Relaxed surfaces of CsBe6Si9P15 (C2/m)

Miller indices refer to the conventional cell with roughly a = 86.6 Å, b = 3.6 Å, c = 7.2 Å, beta = 92.4°. A slab's termination, or an adsorbate's site, needn't be the most stable one. Unless it was free, the lattice is the bulk crystal's, which may come from another functional.

A (71-1) slab (48 Be, 8 Cs, 120 P and 72 Si atoms), relaxed in r2SCAN+rVV10 with the first 102 atoms held:
248
Lattice="8.1204 0 0 0.9391 44.3151 0 0 0 29.9644" pbc="T T F"
Si 7.228 13.534 12.386
Si 8.107 40.682 12.41
P 6.474 36.858 12.511
P 5.68 43.576 12.535
Si 4.002 22.373 12.719
P 4.047 39.346 12.735
P 2.314 1.748 12.759
P 8.008 4.585 12.898
Si 1.589 25.077 12.898
Si 1.62 42.24 12.86
Be 6.374 0.588 13.041
P 5.58 7.076 13.12
Cs 8.062 20.923 13.073
Be 7.268 27.734 13.073
Si 3.947 3.254 13.221
P 3.156 9.915 13.26
P 5.718 23.747 13.256
Si 4.843 30.404 13.253
Be 1.52 5.919 13.402
P 3.208 26.595 13.35
Be 2.414 33.069 13.433
P 0.726 12.392 13.485
Si 7.212 8.583 13.582
P 6.336 15.24 13.579
P 0.778 29.073 13.575
Si 8.107 35.733 13.614
P 6.474 31.911 13.715
Be 4.786 11.254 13.762
Cs 3.992 18.065 13.762
Be 5.68 38.399 13.794
Si 2.345 13.911 13.937
P 4.047 34.403 13.937
Si 3.253 41.062 13.975
Si 8.053 16.614 14.116
P 1.62 37.239 14.076
P 8.946 43.956 14.1
P 5.58 2.129 14.323
P 7.313 39.727 14.3
Si 4.826 25.454 14.449
Si 4.886 42.621 14.425
P 3.153 4.965 14.462
Be 1.52 0.969 14.606
P 3.207 21.467 14.597
Be 2.414 28.128 14.635
P 0.726 7.46 14.684
P 0.698 24.109 14.741
Si 7.214 3.635 14.786
P 6.417 10.295 14.822
Si 8.106 30.784 14.816
P 6.474 26.948 14.922
Be 4.786 6.297 14.967
P 3.993 12.8 15.043
Be 5.68 33.452 14.997
Si 2.361 8.964 15.148
P 4.049 29.454 15.142
P 1.648 15.639 15.223
Si 3.253 36.114 15.178
Be 8.053 11.621 15.33
P 1.62 32.288 15.28
P 7.26 18.281 15.368
Be 0.826 38.78 15.359
Si 5.64 14.295 15.515
P 7.314 34.783 15.502
Si 6.519 41.443 15.54
P 4.886 37.619 15.641
P 3.153 0.022 15.665
Si 2.414 23.135 15.849
P 0.726 2.509 15.888
P 2.459 40.107 15.865
P 6.42 5.346 16.027
Si 8.122 25.838 16.028
Si 8.152 43.001 15.989
Be 4.786 1.35 16.17
P 3.992 7.837 16.25
Cs 6.475 21.684 16.202
Be 5.68 28.495 16.203
Si 2.359 4.015 16.351
P 1.568 10.676 16.389
P 4.13 24.509 16.386
Si 3.255 31.165 16.383
Be 8.053 6.68 16.531
P 1.62 27.356 16.48
P 7.259 13.153 16.614
Be 0.826 33.83 16.563
Si 5.624 9.344 16.711
P 4.749 16.001 16.708
P 7.311 29.834 16.704
Si 6.52 36.495 16.743
P 4.886 32.672 16.844
Be 3.198 12.015 16.891
Cs 2.404 18.826 16.892
Be 4.092 39.16 16.924
Si 0.757 14.672 17.066
P 2.459 35.164 17.067
Si 1.665 41.823 17.105
P 6.419 0.402 17.229
Si 6.465 17.375 17.245
P 8.152 38 17.206
P 5.725 40.488 17.429
P 3.992 2.89 17.453
Si 3.239 26.215 17.579
Si 3.298 43.382 17.554
P 3.96 22.876 8.093
P 1.662 25.495 8.538
P 7.35 28.127 8.654
Si 7.749 24.79 8.757
Be 6.231 26.432 8.795
P 5.001 30.869 8.873
Cs 1.393 20.615 9.046
P 2.48 33.485 8.989
Si 3 30.11 9.095
Be 1.441 31.727 9.185
Si 6.11 35.267 9.158
Si 8.029 38.521 9.24
P 8.162 36.19 9.337
Be 4.735 36.917 9.432
P 5.736 38.741 9.449
P 6.879 43.154 9.404
Si 5.325 21.985 9.528
P 4.355 0.447 9.555
Si 3.221 24.28 9.631
P 1.133 4.188 9.733
Si 2.596 40.926 9.67
Be 0.723 27.093 9.822
P 7.662 5.797 9.894
Si 6.471 29.594 10.026
P 4.397 9.468 10.063
Cs 5.606 16.594 10.108
P 6.005 19.956 10.054
P 2.752 11.042 10.155
P 7.259 23.062 10.191
P 4.78 25.868 10.226
Be 3.976 32.408 10.187
P 7.941 13.997 10.32
Be 8.651 43.866 10.299
P 2.435 28.374 10.439
Si 1.691 34.93 10.415
Si 5.417 2.059 10.5
Be 6.679 37.125 10.518
Be 2.889 4.931 10.589
P 8.074 31.155 10.587
P 5.692 33.684 10.761
Si 4.664 40.325 10.774
Si 0.591 7.418 10.853
Be 6.138 10.237 10.929
P 3.26 36.502 10.916
P 2.362 42.971 10.876
P 1.202 39.402 10.971
P 7.366 1.402 11.198
P 4.743 4.089 11.234
Si 3.74 12.679 11.183
P 4.253 20.745 11.151
Si 6.37 41.877 11.24
Be 3.083 0.079 11.427
Si 1.083 15.37 11.372
Si 6.401 24.775 11.372
Be 4.029 27.414 11.508
Si 0.759 2.997 11.639
P 2.528 6.735 11.566
P 8.006 9.425 11.598
P 2.315 23.364 11.567
Si 1.57 30.036 11.713
Be 6.422 5.483 11.787
P 8.102 26.239 11.788
Be 7.299 32.721 11.841
P 5.68 11.999 11.931
P 3.164 14.711 11.938
Si 4.04 8.34 11.997
P 5.668 28.726 12.001
Be 1.583 10.823 12.127
P 0.731 17.364 12.145
P 3.229 31.555 12.142
Si 4.861 35.33 12.053
Be 2.432 38.029 12.197
P 0.804 34.066 12.346
P 1.542 5.682 17.619
Be 8.034 1.72 17.768
P 7.237 8.193 17.822
P 1.615 22.385 17.82
Be 0.764 28.926 17.837
Si 5.606 4.419 17.911
P 4.799 11.022 17.963
P 7.303 25.038 18.026
P 4.786 27.749 18.034
Si 6.427 31.409 17.967
Be 3.167 7.028 18.124
P 2.364 13.51 18.176
Be 4.045 34.265 18.178
Si 0.777 9.713 18.252
Si 1.587 36.752 18.325
P 8.152 16.385 18.398
P 2.461 30.323 18.367
P 7.938 33.014 18.398
Be 6.438 12.335 18.457
Be 7.384 39.67 18.537
Si 4.066 14.974 18.592
Si 1.263 24.379 18.593
P 5.724 35.659 18.731
Si 5.035 42.187 18.725
P 6.214 19.004 18.814
Si 6.726 27.069 18.782
P 3.1 38.346 18.766
P 1.144 0.347 18.994
P 7.207 3.247 19.049
Be 4.329 29.512 19.035
Si 1.755 32.33 19.112
P 0.923 41.093 19.088
P 4.775 6.065 19.203
Si 6.742 43.739 19.19
Be 3.788 2.624 19.447
P 2.393 8.593 19.377
Be 7.578 34.817 19.375
Si 0.656 4.818 19.55
P 8.031 11.375 19.526
Si 5.05 37.689 19.465
P 2.526 25.751 19.644
P 5.687 13.881 19.739
Be 2.755 40.197 19.665
Be 6.49 7.34 19.778
P 3.208 16.686 19.773
P 7.715 28.707 19.809
Si 3.995 10.155 19.939
P 4.462 19.792 19.91
Cs 4.86 23.154 19.856
P 6.07 30.28 19.901
Be 1.623 12.656 20.142
P 2.804 33.951 20.07
P 1.213 35.56 20.232
Si 7.246 15.469 20.333
Si 8.81 43.138 20.295
Si 5.142 17.763 20.436
P 6.112 39.302 20.41
P 4.731 1.007 20.516
Be 5.732 2.832 20.532
P 2.305 3.559 20.627
P 4.527 40.91 20.561
Si 2.438 1.227 20.724
Si 4.357 4.481 20.806
Be 0.906 8.022 20.78
Si 7.467 9.638 20.869
Cs 0.953 19.133 20.919
P 7.987 6.264 20.975
P 5.466 8.88 21.092
Be 4.235 13.316 21.17
Si 2.718 14.958 21.208
P 3.117 11.622 21.31
P 0.684 14.254 21.426
P 6.507 16.872 21.872

A (71-2) slab (60 Be, 10 Cs, 150 P and 90 Si atoms), relaxed in r2SCAN+rVV10 with the first 113 atoms held:
310
Lattice="10.2286 0 0 0.1152 43.7392 0 0 0 28.9656" pbc="T T F"
P 0.72 5.384 12.203
P 5.834 5.384 12.203
Si 2.018 11.955 12.331
Si 7.13 11.955 12.329
P 4.683 26.998 12.319
P 5.804 18.536 12.389
Si 3.358 33.58 12.379
Si 8.469 33.579 12.376
P 0.822 18.559 12.517
P 4.653 40.151 12.504
P 9.767 40.151 12.504
P 3.277 3.056 12.618
P 8.391 3.056 12.618
Cs 7.175 24.327 12.729
P 2.059 24.493 12.698
Be 4.574 9.446 12.778
Be 9.688 9.448 12.777
Be 0.799 31.081 12.823
Be 5.914 31.067 12.826
P 8.427 15.846 12.935
P 3.313 15.874 12.93
P 2.096 37.47 12.982
P 7.21 37.47 12.983
Si 0.72 0.317 13.107
Si 5.834 0.317 13.107
Si 2.016 6.941 13.224
Si 7.131 6.941 13.224
P 5.868 13.527 13.346
Si 3.345 28.564 13.26
Si 8.482 28.568 13.283
P 0.758 13.528 13.35
P 4.653 35.138 13.398
P 9.767 35.135 13.399
Si 7.167 19.962 13.5
Be 3.392 41.55 13.553
Be 8.507 41.551 13.553
Be 4.574 4.433 13.671
Be 9.688 4.433 13.671
Si 0.799 26.022 13.725
P 3.313 10.845 13.827
P 8.427 10.849 13.826
Si 9.712 17.415 13.942
P 2.098 32.456 13.878
P 7.208 32.455 13.875
Si 4.621 17.42 13.965
Si 0.835 39.042 14
Si 5.95 39.043 14.001
Si 2.017 1.928 14.118
Si 7.131 1.927 14.118
P 0.756 8.514 14.242
P 5.871 8.514 14.243
P 4.653 30.11 14.295
P 9.767 30.138 14.29
Be 2.052 14.917 14.399
Be 7.167 14.903 14.402
Be 3.392 36.538 14.447
Be 8.507 36.535 14.448
P 5.907 21.49 14.527
Cs 0.791 21.656 14.496
P 4.689 42.927 14.607
P 9.803 42.927 14.607
P 3.313 5.833 14.72
P 8.427 5.832 14.72
P 7.144 27.425 14.708
Si 4.608 12.403 14.846
Si 9.725 12.404 14.849
P 2.162 27.447 14.836
P 3.283 18.985 14.906
Si 0.836 34.029 14.896
Si 5.948 34.028 14.893
P 8.529 19.008 15.034
P 2.132 40.599 15.022
P 7.246 40.6 15.022
P 0.756 3.505 15.136
P 5.87 3.505 15.135
Cs 4.653 24.776 15.246
P 9.766 24.942 15.215
Be 2.052 9.894 15.295
Be 7.167 9.897 15.294
Be 3.392 31.516 15.343
Be 8.507 31.529 15.34
P 0.792 16.322 15.447
P 5.906 16.295 15.452
P 4.689 37.919 15.5
P 9.803 37.919 15.499
Si 3.313 0.766 15.624
Si 8.427 0.766 15.624
Si 4.61 7.39 15.742
Si 9.724 7.39 15.741
Si 0.824 29.013 15.778
Si 5.961 29.017 15.8
P 3.347 13.976 15.864
P 8.465 13.977 15.867
P 2.132 35.587 15.915
P 7.246 35.583 15.916
Si 4.646 20.411 16.017
Be 0.871 41.999 16.071
Be 5.985 42 16.071
Be 2.052 4.882 16.189
Be 7.167 4.882 16.189
Si 8.507 26.471 16.242
P 0.792 11.294 16.344
P 5.906 11.298 16.343
P 4.687 32.904 16.392
P 9.805 32.905 16.396
Si 2.1 17.869 16.482
Si 7.191 17.864 16.459
Si 3.428 39.491 16.518
Si 8.542 39.491 16.518
Si 4.61 2.376 16.635
Si 9.724 2.376 16.635
P 3.349 8.962 16.76
P 8.463 8.962 16.759
P 0.776 12.674 8.262
Si 8.017 28.482 8.288
P 6.423 12.084 8.392
P 4.178 33.734 8.442
P 9.298 33.729 8.446
P 2.597 32.134 8.739
Si 1.375 0.433 8.794
Si 6.481 0.377 8.768
P 7.959 10.551 8.843
Si 9.84 16.515 8.832
P 7.707 32.156 8.76
Si 1.268 5.608 8.855
Cs 6.115 20.514 9
Si 5.352 25.821 9.033
Si 3.856 27.541 9.042
Be 9.967 3.975 9.135
P 3.731 9.489 9.072
Si 1.124 18.266 9.068
Be 4.125 40.653 9.098
Be 9.241 40.665 9.102
P 0.61 7.629 9.197
Si 3.776 15.66 9.234
P 9.863 29.346 9.159
P 4.845 29.445 9.221
Be 4.455 3.514 9.304
P 5.393 8.104 9.256
Si 5.53 38.944 9.326
Si 0.412 38.952 9.338
P 0.657 20.339 9.43
Be 1.993 13.895 9.455
P 4.906 42.497 9.548
P 10.03 42.512 9.534
P 8.255 4.998 9.592
P 1.922 26.659 9.62
P 3.276 5.089 9.656
Si 9.717 11.694 9.747
Be 6.894 13.684 9.669
P 3.254 17.862 9.741
P 7.333 26.676 9.678
Be 3.632 35.326 9.68
Be 8.75 35.331 9.673
Si 4.774 11.364 9.787
P 8.298 17.947 9.846
Cs 10.052 23.822 9.841
Si 0.837 33.13 9.81
Si 5.937 33.165 9.816
P 0.668 2.337 10.027
P 2.318 39.83 9.999
P 7.431 39.83 9.998
P 5.836 2.285 10.055
P 4.539 24.104 10.095
Be 7.115 9.092 10.192
Be 8.518 30.755 10.236
Be 1.987 8.929 10.263
P 5.783 15.385 10.292
Be 3.412 30.79 10.259
P 4.713 37.111 10.406
P 9.831 37.111 10.406
P 0.798 15.385 10.453
Si 3.142 43.618 10.465
Si 8.267 43.623 10.456
Si 9.548 6.439 10.665
Si 4.548 6.633 10.76
P 3.384 12.927 10.778
Si 0.744 28.248 10.76
Si 5.943 28.17 10.774
P 8.463 13.162 10.938
P 2.026 34.757 10.924
P 7.148 34.774 10.923
Si 9.539 19.439 10.999
Be 5.877 41.145 11.011
Be 0.76 41.151 11.007
Be 1.935 3.884 11.134
Be 7.135 3.964 11.089
P 0.737 10.422 11.245
Si 3.256 25.599 11.196
P 5.891 10.366 11.42
Si 7.097 16.918 11.421
P 4.721 32.044 11.4
P 9.818 32.024 11.39
Si 2.006 16.955 11.467
Si 3.385 38.56 11.533
Si 8.499 38.561 11.532
Si 4.415 1.414 11.581
Si 9.537 1.434 11.565
P 8.362 8.08 11.687
P 2.128 29.746 11.737
P 3.221 8.09 11.796
Cs 3.387 21.143 11.806
P 7.257 29.743 11.778
Be 4.57 14.4 11.86
Be 9.734 14.499 11.931
P 8.366 21.061 11.967
Be 0.807 36.124 11.957
Be 5.92 36.13 11.956
P 2.109 42.45 12.119
P 7.23 42.456 12.111
P 9.684 26.999 12.168
P 7.21 30.642 16.718
P 2.133 30.539 16.846
Be 4.64 15.319 16.858
Be 9.727 15.433 16.929
Be 0.856 36.942 16.939
P 4.591 27.786 17.014
Be 5.955 36.925 16.965
P 2.219 43.291 17.103
P 5.898 6.303 17.181
P 0.752 19.47 17.177
P 3.492 21.911 17.238
P 7.269 43.43 17.234
P 0.754 6.268 17.256
Si 7.206 12.84 17.305
Si 1.99 12.923 17.337
Cs 7.986 22.302 17.272
P 9.794 27.968 17.387
Si 3.432 34.508 17.392
Si 8.53 34.505 17.383
P 4.794 41.025 17.492
P 9.899 41.051 17.503
P 8.474 3.942 17.567
P 3.514 4.089 17.648
P 5.938 19.366 17.621
Be 5.991 31.991 17.82
Be 9.827 10.305 17.863
Be 4.665 10.352 17.853
P 3.367 16.643 17.871
P 8.546 16.891 18.028
P 7.37 25.642 18.044
Be 0.802 31.876 17.95
P 2.068 38.328 17.962
P 7.199 38.309 17.971
Si 1.007 1.222 18.121
Cs 1.67 24.926 18.103
Si 7.285 7.679 18.243
Si 3.49 29.305 18.198
Si 5.895 1.297 18.324
Si 1.997 7.857 18.318
P 5.949 14.435 18.34
Si 8.447 29.66 18.287
P 0.731 14.438 18.507
Si 2.195 20.588 18.459
P 4.704 35.988 18.513
P 9.872 35.978 18.471
Be 8.317 42.021 18.477
Be 3.478 42.265 18.608
Be 9.656 5.343 18.709
Si 5.95 27.234 18.679
Be 4.849 5.417 18.779
P 8.529 11.842 18.872
P 3.237 11.911 18.921
Si 10.008 18.467 18.896
P 2.332 33.247 18.915
P 7.315 33.362 18.879
Si 4.678 18.012 19.049
Si 2.204 3.079 19.092
Si 0.885 39.933 19.093
Si 5.996 39.916 19.092
Be 1.814 16.147 19.151
Be 8.801 37.736 19.213
Be 3.659 37.751 19.208
Si 7.358 2.974 19.253
P 6.067 9.276 19.345
P 5.018 30.613 19.264
P 0.707 9.295 19.396
Be 7.186 15.929 19.4
Si 5.176 12.706 19.484
Si 9.009 13.986 19.538
P 9.935 30.765 19.497
Si 0.425 34.173 19.636
P 4.551 0.024 19.72
P 3.353 6.685 19.768
Be 2.476 10.199 19.824
Be 6.744 11.174 19.753
P 0.664 21.661 19.807
P 6.675 29.147 19.794
Be 4.22 32.544 19.791
Be 9.055 32.577 19.773
P 8.125 6.365 19.855
P 2.82 27.973 19.927
Si 5.548 34.351 19.884
Si 4.069 8.692 20.025
Si 9.619 2.344 20.096
P 0.591 4.171 20.149
P 2.984 19.232 20.126
P 9.337 20.322 20.055
P 2.64 40.957 20.146
P 0.56 0.373 20.206
Si 2.777 1.2 20.211
P 6.488 4.84 20.198
P 4.376 26.629 20.228
P 7.752 40.929 20.182
P 1.323 17.741 20.44
P 4.218 39.35 20.45
P 9.359 39.33 20.451
P 5.744 16.904 20.57
Cs 9.598 27.57 21.063
Cs 6.093 20.143 21.738

A (71-2) slab (60 Be, 10 Cs, 150 P and 90 Si atoms), relaxed in r2SCAN+rVV10 with the first 113 atoms held:
310
Lattice="10.2286 0 0 0.1152 43.7392 0 0 0 28.9656" pbc="T T F"
P 0.72 5.384 12.203
P 5.834 5.384 12.203
Si 2.018 11.955 12.331
Si 7.13 11.955 12.329
P 4.683 26.998 12.319
P 5.804 18.536 12.389
Si 3.358 33.58 12.379
Si 8.469 33.579 12.376
P 0.822 18.559 12.517
P 4.653 40.151 12.504
P 9.767 40.151 12.504
P 3.277 3.056 12.618
P 8.391 3.056 12.618
Cs 7.175 24.327 12.729
P 2.059 24.493 12.698
Be 4.574 9.446 12.778
Be 9.688 9.448 12.777
Be 0.799 31.081 12.823
Be 5.914 31.067 12.826
P 8.427 15.846 12.935
P 3.313 15.874 12.93
P 2.096 37.47 12.982
P 7.21 37.47 12.983
Si 0.72 0.317 13.107
Si 5.834 0.317 13.107
Si 2.016 6.941 13.224
Si 7.131 6.941 13.224
P 5.868 13.527 13.346
Si 3.345 28.564 13.26
Si 8.482 28.568 13.283
P 0.758 13.528 13.35
P 4.653 35.138 13.398
P 9.767 35.135 13.399
Si 7.167 19.962 13.5
Be 3.392 41.55 13.553
Be 8.507 41.551 13.553
Be 4.574 4.433 13.671
Be 9.688 4.433 13.671
Si 0.799 26.022 13.725
P 3.313 10.845 13.827
P 8.427 10.849 13.826
Si 9.712 17.415 13.942
P 2.098 32.456 13.878
P 7.208 32.455 13.875
Si 4.621 17.42 13.965
Si 0.835 39.042 14
Si 5.95 39.043 14.001
Si 2.017 1.928 14.118
Si 7.131 1.927 14.118
P 0.756 8.514 14.242
P 5.871 8.514 14.243
P 4.653 30.11 14.295
P 9.767 30.138 14.29
Be 2.052 14.917 14.399
Be 7.167 14.903 14.402
Be 3.392 36.538 14.447
Be 8.507 36.535 14.448
P 5.907 21.49 14.527
Cs 0.791 21.656 14.496
P 4.689 42.927 14.607
P 9.803 42.927 14.607
P 3.313 5.833 14.72
P 8.427 5.832 14.72
P 7.144 27.425 14.708
Si 4.608 12.403 14.846
Si 9.725 12.404 14.849
P 2.162 27.447 14.836
P 3.283 18.985 14.906
Si 0.836 34.029 14.896
Si 5.948 34.028 14.893
P 8.529 19.008 15.034
P 2.132 40.599 15.022
P 7.246 40.6 15.022
P 0.756 3.505 15.136
P 5.87 3.505 15.135
Cs 4.653 24.776 15.246
P 9.766 24.942 15.215
Be 2.052 9.894 15.295
Be 7.167 9.897 15.294
Be 3.392 31.516 15.343
Be 8.507 31.529 15.34
P 0.792 16.322 15.447
P 5.906 16.295 15.452
P 4.689 37.919 15.5
P 9.803 37.919 15.499
Si 3.313 0.766 15.624
Si 8.427 0.766 15.624
Si 4.61 7.39 15.742
Si 9.724 7.39 15.741
Si 0.824 29.013 15.778
Si 5.961 29.017 15.8
P 3.347 13.976 15.864
P 8.465 13.977 15.867
P 2.132 35.587 15.915
P 7.246 35.583 15.916
Si 4.646 20.411 16.017
Be 0.871 41.999 16.071
Be 5.985 42 16.071
Be 2.052 4.882 16.189
Be 7.167 4.882 16.189
Si 8.507 26.471 16.242
P 0.792 11.294 16.344
P 5.906 11.298 16.343
P 4.687 32.904 16.392
P 9.805 32.905 16.396
Si 2.1 17.869 16.482
Si 7.191 17.864 16.459
Si 3.428 39.491 16.518
Si 8.542 39.491 16.518
Si 4.61 2.376 16.635
Si 9.724 2.376 16.635
P 3.349 8.962 16.76
P 8.463 8.962 16.759
P 0.68 12.79 8.247
Si 8.023 28.443 8.279
P 6.418 12.088 8.404
P 4.172 33.738 8.452
P 9.292 33.733 8.456
Si 1.364 0.418 8.818
Si 6.474 0.364 8.777
Si 9.841 16.506 8.833
P 2.607 32.141 8.762
P 7.715 32.163 8.789
Si 1.273 5.608 8.856
P 7.946 10.564 8.879
P 3.731 9.483 9.026
Cs 6.12 20.516 8.998
Si 5.351 25.808 9.012
Si 3.861 27.531 9.033
Be 9.975 3.973 9.138
Si 1.123 18.262 9.065
Be 4.119 40.632 9.094
Be 9.236 40.643 9.096
P 0.614 7.627 9.197
Si 3.773 15.667 9.231
P 9.86 29.33 9.155
P 4.848 29.437 9.214
Be 4.459 3.514 9.307
P 5.397 8.1 9.257
Si 0.418 38.928 9.283
Si 5.535 38.92 9.273
P 0.654 20.336 9.424
Be 1.994 13.892 9.456
P 4.901 42.483 9.548
P 10.02 42.498 9.536
P 8.261 4.991 9.594
P 1.926 26.656 9.622
P 3.281 5.09 9.657
Si 9.725 11.708 9.749
Be 6.893 13.693 9.671
P 3.253 17.865 9.738
P 7.329 26.662 9.685
Be 3.627 35.34 9.684
Be 8.747 35.346 9.678
Si 4.76 11.35 9.784
P 8.299 17.942 9.844
Cs 10.056 23.819 9.841
Si 0.835 33.135 9.816
Si 5.935 33.17 9.823
P 0.674 2.329 10.035
P 2.309 39.825 10
P 7.422 39.825 9.999
P 5.839 2.281 10.054
P 4.539 24.102 10.099
Be 7.112 9.079 10.199
Be 8.527 30.736 10.241
Be 2 8.935 10.253
P 5.779 15.388 10.294
Be 3.422 30.77 10.262
P 4.709 37.112 10.403
P 9.827 37.114 10.403
P 0.802 15.386 10.458
Si 3.15 43.609 10.47
Si 8.266 43.616 10.459
Si 9.55 6.439 10.663
Si 4.55 6.637 10.765
P 3.379 12.927 10.775
Si 0.745 28.243 10.76
Si 5.943 28.163 10.769
P 8.46 13.168 10.942
P 2.024 34.761 10.926
P 7.146 34.779 10.925
Si 9.539 19.436 10.997
Be 0.764 41.147 11.011
Be 5.883 41.143 11.016
Be 1.94 3.889 11.134
Be 7.133 3.963 11.089
P 0.735 10.424 11.241
Si 3.258 25.596 11.197
P 5.89 10.365 11.417
Si 7.097 16.919 11.421
P 4.719 32.04 11.4
P 9.819 32.023 11.389
Si 2.009 16.959 11.468
Si 3.385 38.562 11.528
Si 8.499 38.563 11.527
Si 4.414 1.414 11.579
Si 9.531 1.432 11.565
P 8.364 8.077 11.689
P 2.126 29.744 11.738
P 3.219 8.091 11.795
Cs 3.385 21.14 11.805
P 7.253 29.738 11.777
Be 4.567 14.398 11.859
Be 9.737 14.501 11.933
P 8.366 21.058 11.965
Be 0.802 36.13 11.954
Be 5.915 36.136 11.954
P 2.106 42.452 12.121
P 7.228 42.458 12.115
P 9.684 26.998 12.169
P 7.212 30.644 16.719
P 2.134 30.538 16.846
Be 4.641 15.318 16.857
Be 9.727 15.434 16.929
Be 0.853 36.94 16.94
P 4.591 27.786 17.014
Be 5.956 36.927 16.962
P 2.219 43.292 17.104
P 5.899 6.304 17.181
P 0.752 19.469 17.176
P 3.492 21.911 17.237
P 7.269 43.431 17.235
P 0.756 6.269 17.255
Si 7.204 12.843 17.307
Si 1.994 12.921 17.338
Cs 7.983 22.305 17.27
P 9.794 27.969 17.385
Si 3.425 34.503 17.391
Si 8.534 34.506 17.38
P 4.793 41.026 17.493
P 9.899 41.052 17.504
P 8.475 3.942 17.567
P 3.515 4.09 17.649
P 5.937 19.367 17.619
Be 5.984 31.986 17.823
Be 9.826 10.307 17.863
Be 4.662 10.356 17.851
P 3.37 16.641 17.87
P 8.548 16.892 18.027
P 7.371 25.644 18.046
Be 0.803 31.874 17.951
P 2.067 38.326 17.962
P 7.199 38.309 17.972
Si 1.006 1.221 18.124
Cs 1.669 24.914 18.105
Si 7.279 7.688 18.244
Si 3.486 29.3 18.202
Si 5.895 1.297 18.324
Si 1.997 7.86 18.317
P 5.949 14.436 18.34
Si 8.447 29.659 18.288
P 0.733 14.437 18.505
Si 2.189 20.593 18.461
P 4.704 35.988 18.508
P 9.872 35.975 18.475
Be 8.319 42.023 18.478
Be 3.482 42.271 18.608
Be 9.662 5.341 18.706
Si 5.947 27.233 18.681
Be 4.842 5.424 18.778
P 8.528 11.842 18.872
P 3.247 11.909 18.917
Si 10.005 18.473 18.9
P 2.328 33.243 18.916
P 7.326 33.36 18.881
Si 4.675 18.017 19.048
Si 2.204 3.081 19.092
Be 1.813 16.147 19.146
Si 0.882 39.929 19.092
Si 5.998 39.916 19.091
Be 3.654 37.747 19.21
Be 8.801 37.733 19.212
Si 7.363 2.971 19.254
P 6.063 9.284 19.347
P 5.019 30.608 19.263
P 0.706 9.296 19.396
Be 7.181 15.928 19.392
Si 5.174 12.724 19.514
Si 9.012 13.985 19.535
P 9.939 30.76 19.498
P 4.552 0.028 19.723
Si 0.426 34.177 19.654
P 8.125 6.36 19.843
P 3.351 6.689 19.769
Be 2.473 10.206 19.825
Be 6.74 11.185 19.753
P 0.648 21.679 19.783
P 6.678 29.143 19.793
Be 4.209 32.531 19.792
Be 9.064 32.572 19.776
Si 5.543 34.332 19.848
P 2.804 27.959 19.918
Si 4.066 8.698 20.029
P 9.319 20.335 20.036
Si 9.622 2.345 20.098
P 0.593 4.171 20.15
P 2.983 19.232 20.121
P 2.645 40.951 20.136
P 0.561 0.375 20.211
Si 2.776 1.203 20.214
P 6.491 4.843 20.187
P 4.368 26.621 20.221
P 7.754 40.929 20.182
P 1.321 17.739 20.435
P 4.217 39.348 20.447
P 9.357 39.328 20.452
P 5.768 16.935 20.573
Cs 9.588 27.534 21.044
Cs 6.078 20.199 21.695
